Relaxed structures from a DFT study of a neutral Mg atom on Ga's site in clean GaN(10-10), strained by +3.0% in its plane

They can include metastable forms and reference structures, such as a clean host or a free molecule. Learned potentials proposed many of the starting structures, and made any amorphous part.

A slab (Ga79H16MgN80, net moment 1 μB), relaxed in r2SCAN+rVV10 with the first 48 atoms held:
176
Lattice="13.0888 0 0 0 10.6586 0 0 0 25" pbc="T T F"
H 0 4.79 6
H 3.272 4.79 6
H 6.544 4.79 6
H 9.817 4.79 6
H 0 10.119 6
H 3.272 10.119 6
H 6.544 10.119 6
H 9.817 10.119 6
H 0 2.355 6.526
H 3.272 2.355 6.526
H 6.544 2.355 6.526
H 9.817 2.355 6.526
H 0 7.684 6.526
H 3.272 7.684 6.526
H 6.544 7.684 6.526
H 9.817 7.684 6.526
Ga 0 0 7.474
Ga 3.272 0 7.474
Ga 6.544 0 7.474
Ga 9.817 0 7.474
N 0 2.008 7.474
N 3.272 2.008 7.474
N 6.544 2.008 7.474
N 9.817 2.008 7.474
Ga 0 5.329 7.474
Ga 3.272 5.329 7.474
Ga 6.544 5.329 7.474
Ga 9.817 5.329 7.474
N 0 7.337 7.474
N 3.272 7.337 7.474
N 6.544 7.337 7.474
N 9.817 7.337 7.474
Ga 1.636 2.665 8.372
Ga 4.908 2.665 8.372
Ga 8.181 2.665 8.372
Ga 11.453 2.665 8.372
N 1.636 4.672 8.372
N 4.908 4.672 8.372
N 8.181 4.672 8.372
N 11.453 4.672 8.372
Ga 1.636 7.994 8.372
Ga 4.908 7.994 8.372
Ga 8.181 7.994 8.372
Ga 11.453 7.994 8.372
N 1.636 10.002 8.372
N 4.908 10.002 8.372
N 8.181 10.002 8.372
N 11.453 10.002 8.372
N 1.638 1.984 10.19
N 4.908 1.983 10.19
N 8.179 1.984 10.19
N 11.453 1.984 10.189
Ga 1.637 5.312 10.193
Ga 4.908 5.312 10.193
Ga 8.18 5.312 10.193
Ga 11.453 5.312 10.194
N 1.637 7.313 10.19
N 4.908 7.313 10.19
N 8.18 7.313 10.19
N 11.453 7.312 10.19
Ga 1.637 10.641 10.193
Ga 4.908 10.641 10.193
Ga 8.18 10.641 10.193
Ga 11.453 10.642 10.192
Ga 0.001 2.662 11.073
Ga 3.274 2.661 11.076
Ga 6.543 2.661 11.076
Ga 9.816 2.662 11.073
N 0.001 4.649 11.074
N 3.273 4.648 11.074
N 6.544 4.648 11.074
N 9.815 4.649 11.074
Ga 0 7.991 11.073
Ga 3.272 7.992 11.074
Ga 6.544 7.992 11.074
Ga 9.816 7.991 11.073
N 0 9.977 11.07
N 3.272 9.978 11.072
N 6.544 9.978 11.072
N 9.817 9.977 11.07
N 0.001 1.984 12.903
N 3.275 1.983 12.909
N 6.541 1.983 12.909
N 9.816 1.984 12.903
Ga 0.001 5.317 12.904
Ga 3.274 5.317 12.902
Ga 6.543 5.317 12.902
Ga 9.815 5.317 12.904
N 0 7.311 12.907
N 3.273 7.312 12.908
N 6.544 7.312 12.908
N 9.816 7.311 12.907
Ga 0 10.648 12.899
Ga 3.272 10.647 12.902
Ga 6.544 10.647 12.902
Ga 9.817 10.648 12.899
Ga 1.639 2.66 13.773
Ga 4.908 2.657 13.786
Ga 8.178 2.66 13.773
Ga 11.453 2.661 13.766
N 1.641 4.649 13.772
N 4.908 4.647 13.771
N 8.176 4.65 13.772
N 11.453 4.649 13.767
Ga 1.636 7.992 13.77
Ga 4.908 7.994 13.771
Ga 8.181 7.992 13.77
Ga 11.453 7.992 13.769
N 1.635 9.977 13.762
N 4.908 9.979 13.766
N 8.182 9.977 13.762
N 11.453 9.978 13.763
N 1.635 1.985 15.608
N 4.908 1.979 15.629
N 8.182 1.985 15.608
N 11.453 1.98 15.606
Ga 1.633 5.302 15.619
Ga 4.908 5.307 15.612
Ga 8.183 5.302 15.619
Ga 11.453 5.306 15.616
N 1.636 7.305 15.617
N 4.908 7.309 15.617
N 8.181 7.305 15.617
N 11.453 7.31 15.614
Ga 1.632 10.644 15.609
Ga 4.908 10.638 15.617
Ga 8.184 10.644 15.609
Ga 11.453 10.637 15.612
Ga 9.819 2.672 16.432
Ga 13.087 2.672 16.432
Ga -0.001 8.011 16.435
Ga 3.269 8.014 16.43
Ga 6.548 8.014 16.43
Ga 9.818 8.011 16.435
N 3.267 9.979 16.45
N 6.55 9.979 16.45
Ga 3.275 2.65 16.488
Ga 6.541 2.65 16.488
N 3.285 4.648 16.479
N 6.531 4.648 16.479
N 0 4.651 16.466
N 9.817 4.652 16.466
N 0 9.985 16.46
N 9.817 9.985 16.46
N 3.187 1.937 18.331
N 6.629 1.937 18.331
N 9.84 1.963 18.341
N 13.065 1.963 18.341
N 3.269 7.312 18.349
N 6.548 7.311 18.349
N 9.82 7.288 18.343
N 13.085 7.288 18.343
Ga 3.222 5.327 18.363
Ga 6.594 5.326 18.363
Ga 9.824 5.299 18.398
Ga 13.082 5.299 18.398
Ga 3.236 10.641 18.372
Ga 6.581 10.641 18.372
Ga 9.822 10.63 18.395
Ga 13.083 10.63 18.395
Ga 1.614 2.808 18.882
Ga 8.203 2.808 18.882
Ga 11.453 2.822 18.898
Ga 1.623 8.149 18.901
Ga 8.193 8.149 18.901
Ga 11.453 8.145 18.898
Ga 4.908 8.188 18.885
N 4.908 4.646 19.012
Mg 4.908 2.605 19.133
N 1.627 4.629 19.113
N 8.189 4.629 19.112
N 11.453 4.632 19.114
N 1.622 9.952 19.112
N 4.908 10.002 19.08
N 8.194 9.952 19.112
N 11.453 9.953 19.103

A slab (Ga79H16MgN80, net moment 1 μB), relaxed in r2SCAN+rVV10 with the first 48 atoms held:
176
Lattice="13.0888 0 0 0 10.6586 0 0 0 25" pbc="T T F"
H 0 4.79 6
H 3.272 4.79 6
H 6.544 4.79 6
H 9.817 4.79 6
H 0 10.119 6
H 3.272 10.119 6
H 6.544 10.119 6
H 9.817 10.119 6
H 0 2.355 6.526
H 3.272 2.355 6.526
H 6.544 2.355 6.526
H 9.817 2.355 6.526
H 0 7.684 6.526
H 3.272 7.684 6.526
H 6.544 7.684 6.526
H 9.817 7.684 6.526
Ga 0 0 7.474
Ga 3.272 0 7.474
Ga 6.544 0 7.474
Ga 9.817 0 7.474
N 0 2.008 7.474
N 3.272 2.008 7.474
N 6.544 2.008 7.474
N 9.817 2.008 7.474
Ga 0 5.329 7.474
Ga 3.272 5.329 7.474
Ga 6.544 5.329 7.474
Ga 9.817 5.329 7.474
N 0 7.337 7.474
N 3.272 7.337 7.474
N 6.544 7.337 7.474
N 9.817 7.337 7.474
Ga 1.636 2.665 8.372
Ga 4.908 2.665 8.372
Ga 8.181 2.665 8.372
Ga 11.453 2.665 8.372
N 1.636 4.672 8.372
N 4.908 4.672 8.372
N 8.181 4.672 8.372
N 11.453 4.672 8.372
Ga 1.636 7.994 8.372
Ga 4.908 7.994 8.372
Ga 8.181 7.994 8.372
Ga 11.453 7.994 8.372
N 1.636 10.002 8.372
N 4.908 10.002 8.372
N 8.181 10.002 8.372
N 11.453 10.002 8.372
N 1.636 1.983 10.19
N 4.907 1.984 10.191
N 8.181 1.984 10.191
N 11.453 1.983 10.191
Ga 1.636 5.312 10.193
Ga 4.907 5.312 10.192
Ga 8.18 5.312 10.192
Ga 11.454 5.312 10.192
N 1.636 7.313 10.19
N 4.907 7.313 10.19
N 8.18 7.313 10.19
N 11.453 7.313 10.189
Ga 1.636 10.641 10.194
Ga 4.907 10.641 10.193
Ga 8.181 10.642 10.192
Ga 11.454 10.641 10.194
Ga 0.001 2.661 11.076
Ga 3.271 2.662 11.076
Ga 6.543 2.663 11.073
Ga 9.818 2.662 11.074
N 0 4.648 11.071
N 3.272 4.648 11.072
N 6.544 4.649 11.07
N 9.817 4.648 11.07
Ga 0.001 7.991 11.074
Ga 3.271 7.991 11.075
Ga 6.543 7.992 11.072
Ga 9.818 7.991 11.071
N 0.001 9.978 11.077
N 3.271 9.978 11.075
N 6.545 9.978 11.07
N 9.817 9.978 11.073
N 0.001 1.983 12.91
N 3.271 1.982 12.909
N 6.543 1.985 12.907
N 9.817 1.983 12.909
Ga 0.001 5.316 12.901
Ga 3.269 5.317 12.902
Ga 6.542 5.317 12.899
Ga 9.819 5.317 12.898
N 0 7.312 12.906
N 3.271 7.313 12.909
N 6.543 7.313 12.906
N 9.818 7.312 12.903
Ga 0.003 10.648 12.909
Ga 3.27 10.646 12.906
Ga 6.543 10.65 12.897
Ga 9.821 10.648 12.902
Ga 1.637 2.659 13.781
Ga 4.905 2.663 13.774
Ga 8.18 2.664 13.768
Ga 11.455 2.662 13.775
N 1.635 4.647 13.765
N 4.908 4.649 13.763
N 8.181 4.649 13.76
N 11.452 4.649 13.763
Ga 1.633 7.993 13.775
Ga 4.906 7.994 13.769
Ga 8.182 7.991 13.761
Ga 11.454 7.992 13.77
N 1.638 9.98 13.779
N 4.913 9.98 13.762
N 8.177 9.978 13.764
N 11.454 9.979 13.77
N 1.64 1.978 15.625
N 4.903 1.984 15.618
N 8.179 1.981 15.616
N 11.452 1.979 15.619
Ga 1.629 5.307 15.614
Ga 4.905 5.308 15.61
Ga 8.184 5.304 15.606
Ga 11.455 5.306 15.612
N 1.626 7.306 15.614
N 4.911 7.308 15.616
N 8.184 7.31 15.606
N 11.451 7.31 15.61
Ga 1.645 10.63 15.644
Ga 4.888 10.639 15.613
Ga 8.189 10.642 15.604
Ga 11.461 10.636 15.623
Ga 6.54 2.68 16.431
Ga 9.819 2.68 16.437
Ga 3.258 8.009 16.427
Ga 6.551 8 16.413
Ga 9.821 8.007 16.431
Ga 13.085 8.011 16.445
Ga 0.002 2.668 16.451
Ga 3.268 2.692 16.46
N 13.086 4.646 16.46
N 3.269 4.671 16.455
N 6.546 4.652 16.451
N 9.815 4.655 16.455
N 0 9.986 16.484
N 3.292 9.951 16.455
N 6.538 9.984 16.46
N 9.812 9.984 16.458
N 9.813 1.96 18.344
N 3.25 7.293 18.348
N 6.57 7.276 18.324
N 9.812 7.286 18.338
N 13.064 7.279 18.327
N 0.001 1.961 18.364
N 6.539 1.974 18.352
N 3.267 2.071 18.356
Ga 3.257 5.298 18.387
Ga 6.561 5.287 18.375
Ga 9.817 5.294 18.387
Ga 13.073 5.304 18.388
Ga 9.818 10.629 18.387
Ga 6.618 10.651 18.35
Mg 3.177 0.032 18.468
Ga 13.069 10.607 18.456
Ga 4.914 8.034 18.849
Ga 8.185 2.819 18.9
Ga 11.454 2.813 18.904
Ga 1.627 2.859 18.916
Ga 4.898 2.868 18.898
Ga 8.193 8.146 18.889
Ga 11.448 8.141 18.901
Ga 1.595 8.15 18.936
N 4.984 9.9 19.028
N 8.185 4.626 19.1
N 11.443 4.623 19.099
N 1.617 4.671 19.117
N 4.919 4.681 19.104
N 11.414 9.948 19.115
N 8.193 9.956 19.115
N 1.53 9.917 19.248

A slab (Ga79H16MgN80, net moment 1 μB), relaxed in r2SCAN+rVV10 with the first 48 atoms held:
176
Lattice="13.0888 0 0 0 10.6586 0 0 0 25" pbc="T T F"
H 0 4.79 6
H 3.272 4.79 6
H 6.544 4.79 6
H 9.817 4.79 6
H 0 10.119 6
H 3.272 10.119 6
H 6.544 10.119 6
H 9.817 10.119 6
H 0 2.355 6.526
H 3.272 2.355 6.526
H 6.544 2.355 6.526
H 9.817 2.355 6.526
H 0 7.684 6.526
H 3.272 7.684 6.526
H 6.544 7.684 6.526
H 9.817 7.684 6.526
Ga 0 0 7.474
Ga 3.272 0 7.474
Ga 6.544 0 7.474
Ga 9.817 0 7.474
N 0 2.008 7.474
N 3.272 2.008 7.474
N 6.544 2.008 7.474
N 9.817 2.008 7.474
Ga 0 5.329 7.474
Ga 3.272 5.329 7.474
Ga 6.544 5.329 7.474
Ga 9.817 5.329 7.474
N 0 7.337 7.474
N 3.272 7.337 7.474
N 6.544 7.337 7.474
N 9.817 7.337 7.474
Ga 1.636 2.665 8.372
Ga 4.908 2.665 8.372
Ga 8.181 2.665 8.372
Ga 11.453 2.665 8.372
N 1.636 4.672 8.372
N 4.908 4.672 8.372
N 8.181 4.672 8.372
N 11.453 4.672 8.372
Ga 1.636 7.994 8.372
Ga 4.908 7.994 8.372
Ga 8.181 7.994 8.372
Ga 11.453 7.994 8.372
N 1.636 10.002 8.372
N 4.908 10.002 8.372
N 8.181 10.002 8.372
N 11.453 10.002 8.372
N 1.637 1.984 10.189
N 4.907 1.984 10.189
N 8.182 1.984 10.185
N 11.451 1.984 10.185
Ga 1.637 5.312 10.194
Ga 4.907 5.312 10.194
Ga 8.18 5.313 10.194
Ga 11.454 5.313 10.194
N 1.637 7.312 10.191
N 4.908 7.312 10.191
N 8.181 7.313 10.19
N 11.453 7.313 10.19
Ga 1.637 10.641 10.194
Ga 4.907 10.641 10.194
Ga 8.18 10.641 10.192
Ga 11.453 10.641 10.192
Ga -0.001 2.661 11.069
Ga 3.272 2.658 11.083
Ga 6.545 2.661 11.069
Ga 9.817 2.66 11.07
N 0.002 4.649 11.074
N 3.272 4.647 11.077
N 6.543 4.649 11.074
N 9.816 4.648 11.073
Ga 0 7.991 11.074
Ga 3.272 7.992 11.077
Ga 6.544 7.992 11.074
Ga 9.817 7.992 11.073
N -0.001 9.976 11.071
N 3.272 9.978 11.074
N 6.545 9.977 11.071
N 9.817 9.977 11.072
N 3.272 1.983 12.915
N 6.555 1.984 12.891
N 9.817 1.983 12.902
N 13.078 1.984 12.89
Ga 0.001 5.317 12.905
Ga 3.272 5.314 12.908
Ga 6.543 5.318 12.904
Ga 9.817 5.319 12.901
N 3.272 7.309 12.911
N 6.546 7.311 12.908
N 9.817 7.312 12.907
N 13.087 7.311 12.908
Ga 3.272 10.648 12.907
Ga 9.817 10.647 12.9
Ga 0.001 10.65 12.9
Ga 6.543 10.65 12.9
Ga 1.623 2.644 13.79
Ga 4.921 2.644 13.789
Ga 8.182 2.656 13.767
Ga 11.452 2.656 13.768
N 1.638 4.648 13.778
N 4.908 4.648 13.776
N 8.18 4.648 13.768
N 11.453 4.648 13.768
Ga 1.635 7.998 13.77
Ga 4.909 7.999 13.769
Ga 8.18 7.995 13.769
Ga 11.453 7.995 13.77
N 1.634 9.975 13.763
N 4.91 9.975 13.763
N 8.181 9.98 13.767
N 11.452 9.98 13.767
N 1.549 1.947 15.588
N 4.993 1.948 15.589
N 8.201 1.982 15.615
N 11.432 1.982 15.615
Ga 1.634 5.328 15.622
Ga 4.908 5.33 15.619
Ga 8.189 5.313 15.611
Ga 11.447 5.312 15.612
N 1.628 7.331 15.619
N 4.916 7.332 15.619
N 8.184 7.311 15.616
N 11.449 7.311 15.616
Ga 8.184 10.639 15.615
Ga 11.45 10.639 15.616
Ga 1.618 10.651 15.613
Ga 4.925 10.651 15.613
Mg 3.27 2.637 16.436
Ga 6.554 2.659 16.417
Ga 9.817 2.68 16.435
Ga 13.08 2.662 16.42
Ga 3.272 8.031 16.434
Ga 6.551 8.019 16.434
Ga 9.817 8.012 16.438
Ga 13.082 8.018 16.436
N 3.275 4.738 16.463
N 6.547 4.655 16.457
N 9.816 4.658 16.467
N 13.085 4.655 16.459
N 3.272 10.004 16.471
N 6.557 9.98 16.47
N 9.816 9.983 16.466
N 13.076 9.979 16.471
Ga 3.261 5.337 18.349
N 6.551 7.286 18.349
N 9.816 7.287 18.349
N 13.081 7.285 18.349
N 6.553 1.957 18.355
N 9.816 1.959 18.351
N 13.081 1.958 18.356
Ga 6.576 5.307 18.362
Ga 9.818 5.297 18.391
Ga 13.063 5.302 18.37
N 3.271 7.308 18.362
Ga 3.27 10.618 18.426
Ga 6.551 10.619 18.395
Ga 9.817 10.622 18.396
Ga 13.082 10.621 18.396
N 3.27 1.921 18.493
Ga 1.643 2.775 18.896
Ga 4.899 2.762 18.887
Ga 8.183 2.809 18.898
Ga 11.451 2.809 18.9
Ga 1.625 8.145 18.902
Ga 4.916 8.146 18.9
Ga 8.185 8.145 18.905
Ga 11.449 8.145 18.905
N 1.633 4.618 19.038
N 4.908 4.616 19.013
N 8.183 4.623 19.107
N 11.449 4.623 19.108
N 1.624 9.948 19.111
N 4.919 9.948 19.109
N 8.184 9.954 19.111
N 11.448 9.953 19.111

A slab (Ga79H16MgN80, net moment 1 μB), relaxed in r2SCAN+rVV10 with the first 48 atoms held:
176
Lattice="13.0888 0 0 0 10.6586 0 0 0 25" pbc="T T F"
H 0 4.79 6
H 3.272 4.79 6
H 6.544 4.79 6
H 9.817 4.79 6
H 0 10.119 6
H 3.272 10.119 6
H 6.544 10.119 6
H 9.817 10.119 6
H 0 2.355 6.526
H 3.272 2.355 6.526
H 6.544 2.355 6.526
H 9.817 2.355 6.526
H 0 7.684 6.526
H 3.272 7.684 6.526
H 6.544 7.684 6.526
H 9.817 7.684 6.526
Ga 0 0 7.474
Ga 3.272 0 7.474
Ga 6.544 0 7.474
Ga 9.817 0 7.474
N 0 2.008 7.474
N 3.272 2.008 7.474
N 6.544 2.008 7.474
N 9.817 2.008 7.474
Ga 0 5.329 7.474
Ga 3.272 5.329 7.474
Ga 6.544 5.329 7.474
Ga 9.817 5.329 7.474
N 0 7.337 7.474
N 3.272 7.337 7.474
N 6.544 7.337 7.474
N 9.817 7.337 7.474
Ga 1.636 2.665 8.372
Ga 4.908 2.665 8.372
Ga 8.181 2.665 8.372
Ga 11.453 2.665 8.372
N 1.636 4.672 8.372
N 4.908 4.672 8.372
N 8.181 4.672 8.372
N 11.453 4.672 8.372
Ga 1.636 7.994 8.372
Ga 4.908 7.994 8.372
Ga 8.181 7.994 8.372
Ga 11.453 7.994 8.372
N 1.636 10.002 8.372
N 4.908 10.002 8.372
N 8.181 10.002 8.372
N 11.453 10.002 8.372
N 1.636 1.984 10.191
N 4.908 1.982 10.19
N 8.181 1.985 10.191
N 11.452 1.984 10.191
Ga 1.637 5.311 10.192
Ga 4.907 5.312 10.194
Ga 8.178 5.312 10.192
Ga 11.453 5.312 10.192
N 1.635 7.312 10.19
N 4.908 7.313 10.192
N 8.181 7.312 10.19
N 11.452 7.313 10.19
Ga 1.638 10.642 10.193
Ga 4.908 10.639 10.196
Ga 8.181 10.643 10.19
Ga 11.454 10.642 10.193
Ga 0.001 2.662 11.073
Ga 3.273 2.659 11.08
Ga 6.541 2.66 11.077
Ga 9.815 2.662 11.072
N -0.001 4.648 11.072
N 3.271 4.646 11.072
N 6.544 4.647 11.072
N 9.816 4.649 11.072
Ga 0.001 7.991 11.071
Ga 3.271 7.995 11.076
Ga 6.544 7.995 11.074
Ga 9.816 7.991 11.071
N 0 9.978 11.072
N 3.267 9.98 11.07
N 6.554 9.979 11.063
N 9.817 9.978 11.073
N -0.001 1.983 12.909
N 3.274 1.983 12.913
N 6.54 1.985 12.91
N 9.815 1.984 12.91
Ga 0.002 5.317 12.899
Ga 3.268 5.321 12.9
Ga 6.541 5.321 12.899
Ga 9.814 5.317 12.899
N 3.264 7.309 12.907
N 6.549 7.308 12.907
N 9.817 7.314 12.908
N 13.087 7.312 12.905
Ga 0.008 10.648 12.9
Ga 3.292 10.637 12.914
Ga 6.526 10.641 12.9
Ga 9.817 10.649 12.898
N 4.922 9.947 13.723
Ga 1.639 2.658 13.775
Ga 4.905 2.675 13.79
Ga 8.173 2.661 13.767
Ga 11.454 2.665 13.766
N 1.633 4.647 13.768
N 8.179 4.647 13.766
N 4.905 4.669 13.764
N 11.451 4.651 13.765
Ga 1.635 7.996 13.771
Ga 4.905 8.005 13.76
Ga 8.177 7.993 13.763
Ga 11.455 7.993 13.762
N 1.634 9.981 13.775
N 8.181 9.982 13.773
N 11.454 9.98 13.765
N 1.63 1.986 15.625
N 8.176 1.989 15.624
N 11.45 1.986 15.617
N 4.906 2.074 15.633
Ga 1.627 5.312 15.613
Ga 4.895 5.315 15.614
Ga 8.181 5.308 15.607
Ga 11.455 5.307 15.609
N 1.62 7.305 15.614
N 4.897 7.325 15.624
N 8.188 7.305 15.614
N 11.454 7.31 15.613
Ga 1.631 10.629 15.635
Ga 8.205 10.645 15.612
Ga 11.472 10.645 15.604
Mg 4.89 10.65 15.653
Ga 0 2.682 16.439
Ga 3.272 2.699 16.438
Ga 6.527 2.711 16.427
Ga 9.815 2.689 16.426
Ga -0.001 8.014 16.438
Ga 3.243 8.024 16.446
Ga 6.544 7.98 16.431
Ga 9.824 8.006 16.412
N 3.256 4.68 16.475
N 6.548 4.685 16.469
N 9.816 4.659 16.46
N 13.081 4.657 16.468
N 3.182 9.953 16.53
N 9.839 9.986 16.455
N 13.07 9.987 16.483
N 6.681 9.932 16.562
N 9.809 1.967 18.348
N 9.813 7.29 18.342
Ga 9.858 10.652 18.334
Ga 6.461 0.015 18.399
N 3.252 1.958 18.361
N 6.528 1.977 18.366
N 13.076 1.959 18.355
Ga 3.253 5.302 18.399
Ga 6.525 5.283 18.394
Ga 9.813 5.285 18.384
Ga 13.082 5.297 18.394
N 3.249 7.29 18.37
N 6.516 7.277 18.361
N 13.078 7.294 18.353
Ga 3.216 10.616 18.397
Ga 13.08 10.624 18.413
Ga 8.162 8.078 18.835
Ga 1.624 2.816 18.91
Ga 4.877 2.821 18.907
Ga 8.17 2.825 18.894
Ga 11.451 2.822 18.904
Ga 4.878 8.147 18.897
Ga 11.451 8.146 18.899
Ga 1.621 8.156 18.927
N 8.161 9.949 18.984
N 1.621 4.627 19.112
N 4.891 4.629 19.108
N 8.174 4.633 19.101
N 11.443 4.631 19.106
N 4.875 9.959 19.123
N 11.428 9.956 19.128
N 1.597 9.96 19.185

A slab (Ga79H16MgN80, net moment 1 μB), relaxed in r2SCAN+rVV10 with the first 48 atoms held:
176
Lattice="13.0888 0 0 0 10.6586 0 0 0 25" pbc="T T F"
H 0 4.79 6
H 3.272 4.79 6
H 6.544 4.79 6
H 9.817 4.79 6
H 0 10.119 6
H 3.272 10.119 6
H 6.544 10.119 6
H 9.817 10.119 6
H 0 2.355 6.526
H 3.272 2.355 6.526
H 6.544 2.355 6.526
H 9.817 2.355 6.526
H 0 7.684 6.526
H 3.272 7.684 6.526
H 6.544 7.684 6.526
H 9.817 7.684 6.526
Ga 0 0 7.474
Ga 3.272 0 7.474
Ga 6.544 0 7.474
Ga 9.817 0 7.474
N 0 2.008 7.474
N 3.272 2.008 7.474
N 6.544 2.008 7.474
N 9.817 2.008 7.474
Ga 0 5.329 7.474
Ga 3.272 5.329 7.474
Ga 6.544 5.329 7.474
Ga 9.817 5.329 7.474
N 0 7.337 7.474
N 3.272 7.337 7.474
N 6.544 7.337 7.474
N 9.817 7.337 7.474
Ga 1.636 2.665 8.372
Ga 4.908 2.665 8.372
Ga 8.181 2.665 8.372
Ga 11.453 2.665 8.372
N 1.636 4.672 8.372
N 4.908 4.672 8.372
N 8.181 4.672 8.372
N 11.453 4.672 8.372
Ga 1.636 7.994 8.372
Ga 4.908 7.994 8.372
Ga 8.181 7.994 8.372
Ga 11.453 7.994 8.372
N 1.636 10.002 8.372
N 4.908 10.002 8.372
N 8.181 10.002 8.372
N 11.453 10.002 8.372
N 1.637 1.986 10.19
N 4.908 1.986 10.19
N 8.182 1.984 10.19
N 11.451 1.984 10.19
Ga 1.635 5.316 10.192
Ga 4.91 5.316 10.192
Ga 8.179 5.312 10.193
Ga 11.454 5.312 10.193
N 1.628 7.309 10.187
N 4.917 7.309 10.187
N 8.183 7.314 10.189
N 11.451 7.314 10.189
Ga 1.647 10.641 10.204
Ga 4.897 10.641 10.204
Ga 8.179 10.645 10.196
Ga 11.454 10.645 10.195
N 3.272 9.941 10.996
Ga 0.004 2.659 11.075
Ga 3.272 2.68 11.089
Ga 6.541 2.659 11.075
Ga 9.817 2.664 11.072
N 6.546 4.646 11.072
N 9.817 4.65 11.072
N 13.087 4.646 11.072
N 3.272 4.672 11.065
Ga 0 7.992 11.072
Ga 3.272 7.996 11.065
Ga 6.544 7.992 11.072
Ga 9.817 7.991 11.072
N 6.548 9.98 11.075
N 9.817 9.979 11.073
N 13.085 9.98 11.075
Mg 3.271 -0.001 12.925
N 6.547 1.988 12.913
N 9.817 1.988 12.909
N 13.087 1.988 12.913
N 3.272 2.08 12.913
Ga 3.272 5.327 12.901
Ga 6.548 5.323 12.898
Ga 9.817 5.319 12.9
Ga 13.086 5.322 12.898
N 3.272 7.324 12.912
N 6.556 7.308 12.904
N 9.817 7.313 12.908
N 13.077 7.308 12.903
Ga 6.551 10.644 12.918
Ga 13.082 10.644 12.917
Ga 9.816 10.654 12.901
Ga 1.648 2.683 13.761
Ga 4.896 2.683 13.761
Ga 8.178 2.667 13.767
Ga 11.455 2.667 13.767
N 1.627 4.674 13.772
N 4.918 4.674 13.772
N 8.184 4.652 13.769
N 11.45 4.652 13.769
Ga 1.622 8.001 13.771
Ga 4.923 8.002 13.771
Ga 8.182 7.995 13.765
Ga 11.452 7.995 13.764
N 1.547 9.945 13.81
N 4.996 9.945 13.809
N 8.2 9.982 13.775
N 11.433 9.982 13.774
N 1.632 1.987 15.621
N 4.912 1.987 15.621
N 8.183 1.986 15.621
N 11.451 1.986 15.621
Ga 1.635 5.313 15.613
Ga 4.91 5.314 15.613
Ga 8.18 5.31 15.612
Ga 11.453 5.31 15.612
N 1.634 7.31 15.627
N 4.911 7.31 15.627
N 8.181 7.316 15.619
N 11.453 7.316 15.618
Ga 1.623 10.642 15.606
Ga 4.921 10.641 15.605
Ga 8.183 10.645 15.616
Ga 11.451 10.645 15.615
Ga 0.001 2.686 16.434
Ga 3.272 2.682 16.429
Ga 6.543 2.686 16.434
Ga 9.817 2.688 16.436
Ga 0.001 8.011 16.432
Ga 3.273 8.01 16.426
Ga 6.544 8.011 16.433
Ga 9.817 8.008 16.431
N 3.272 4.658 16.462
N 6.548 4.66 16.467
N 9.817 4.662 16.466
N 13.086 4.66 16.467
N 3.272 9.991 16.458
N 6.557 9.991 16.484
N 9.817 9.988 16.472
N 13.076 9.991 16.485
N 3.273 7.292 18.347
N 9.818 7.293 18.35
N -0.001 1.966 18.356
N 3.273 1.965 18.351
N 6.546 1.967 18.356
N 9.817 1.966 18.354
Ga 0 5.296 18.391
Ga 3.273 5.295 18.386
Ga 6.546 5.295 18.391
Ga 9.817 5.296 18.392
N -0.001 7.292 18.351
N 6.547 7.292 18.351
Ga 0 10.639 18.398
Ga 3.273 10.638 18.381
Ga 6.545 10.64 18.397
Ga 9.818 10.638 18.391
Ga 1.638 2.822 18.899
Ga 4.908 2.822 18.899
Ga 8.181 2.823 18.903
Ga 11.453 2.823 18.904
Ga 1.638 8.139 18.888
Ga 4.908 8.139 18.888
Ga 8.181 8.138 18.893
Ga 11.454 8.14 18.893
N 1.637 4.632 19.101
N 4.908 4.632 19.101
N 8.182 4.633 19.106
N 11.453 4.632 19.106
N 1.639 9.956 19.09
N 4.907 9.956 19.09
N 8.183 9.956 19.097
N 11.451 9.958 19.103
